Relaxed crystal structures

LaBiTe3 (R3m), relaxed in r2SCAN+rVV10:
{"group": "R3m", "cell": {"a": 4.504, "c": 31.58}, "sites": [["Te", "3a", 0, 0, 0], ["Bi", "3a", 0, 0, 0.4001], ["Te", "3a", 0, 0, 0.7848], ["La", "3a", 0, 0, 0.6013], ["Te", "3a", 0, 0, 0.2137]]}

Y4Bi2Te3 (P-3m1), relaxed in r2SCAN+rVV10:
{"group": "P-3m1", "cell": {"a": 4.423, "c": 17.671}, "sites": [["Te", "1a", 0, 0, 0], ["Y", "2d", "1/3", "2/3", 0.1099], ["Bi", "2d", "2/3", "1/3", 0.2049], ["Y", "2c", 0, 0, 0.3197], ["Te", "2d", "1/3", "2/3", 0.4065]]}

Y2Bi2Te3 (R-3m), relaxed in r2SCAN+rVV10:
{"group": "R-3m", "cell": {"a": 4.35, "c": 44.779}, "sites": [["Te", "3a", 0, 0, 0], ["Y", "6c", 0, 0, 0.2894], ["Te", "6c", 0, 0, 0.4134], ["Bi", "6c", 0, 0, 0.148]]}

LaBiTe3 (C2/m), relaxed in r2SCAN+rVV10:
{"group": "C2/m", "cell": {"a": 15.647, "b": 4.301, "c": 10.389, "beta": 91.38}, "sites": [["La", "4i", 0.8015, 0, 0.7867], ["Bi", "4i", 0.9577, 0, 0.1972], ["Te", "4i", 0.3591, 0, 0.0178], ["Te", "4i", 0.1832, 0, 0.6287], ["Te", "4i", 0.5622, 0, 0.3463]]}

YBiTe3 (P21/m), relaxed in r2SCAN+rVV10:
{"group": "P2_1/m", "cell": {"a": 7.649, "b": 4.351, "c": 10.878, "beta": 103.71}, "sites": [["Te", "2e", 0.7558, 0.25, -0.0031], ["Y", "2e", 0.1356, 0.25, 0.1773], ["Bi", "2e", 0.6571, 0.75, 0.2088], ["Te", "2e", 0.5242, 0.25, 0.353], ["Te", "2e", 0.0383, 0.75, 0.3458]]}

YBiTe3 (P21/m), relaxed in r2SCAN+rVV10:
{"group": "P2_1/m", "cell": {"a": 7.539, "b": 4.363, "c": 21.522, "beta": 97.27}, "sites": [["Y", "2e", 0.7575, 0.25, 0.0005], ["Te", "2e", 0.1164, 0.25, 0.0822], ["Te", "2e", 0.6091, 0.75, 0.0838], ["Y", "2e", 0.4772, 0.25, 0.1751], ["Te", "2e", 0.832, 0.25, 0.2489], ["Te", "2e", 0.3198, 0.75, 0.2467], ["Bi", "2e", 0.2016, 0.25, 0.3573], ["Bi", "2e", 0.6899, 0.75, 0.3379], ["Te", "2e", 0.5636, 0.25, 0.4274], ["Te", "2e", 0.0502, 0.75, 0.43]]}
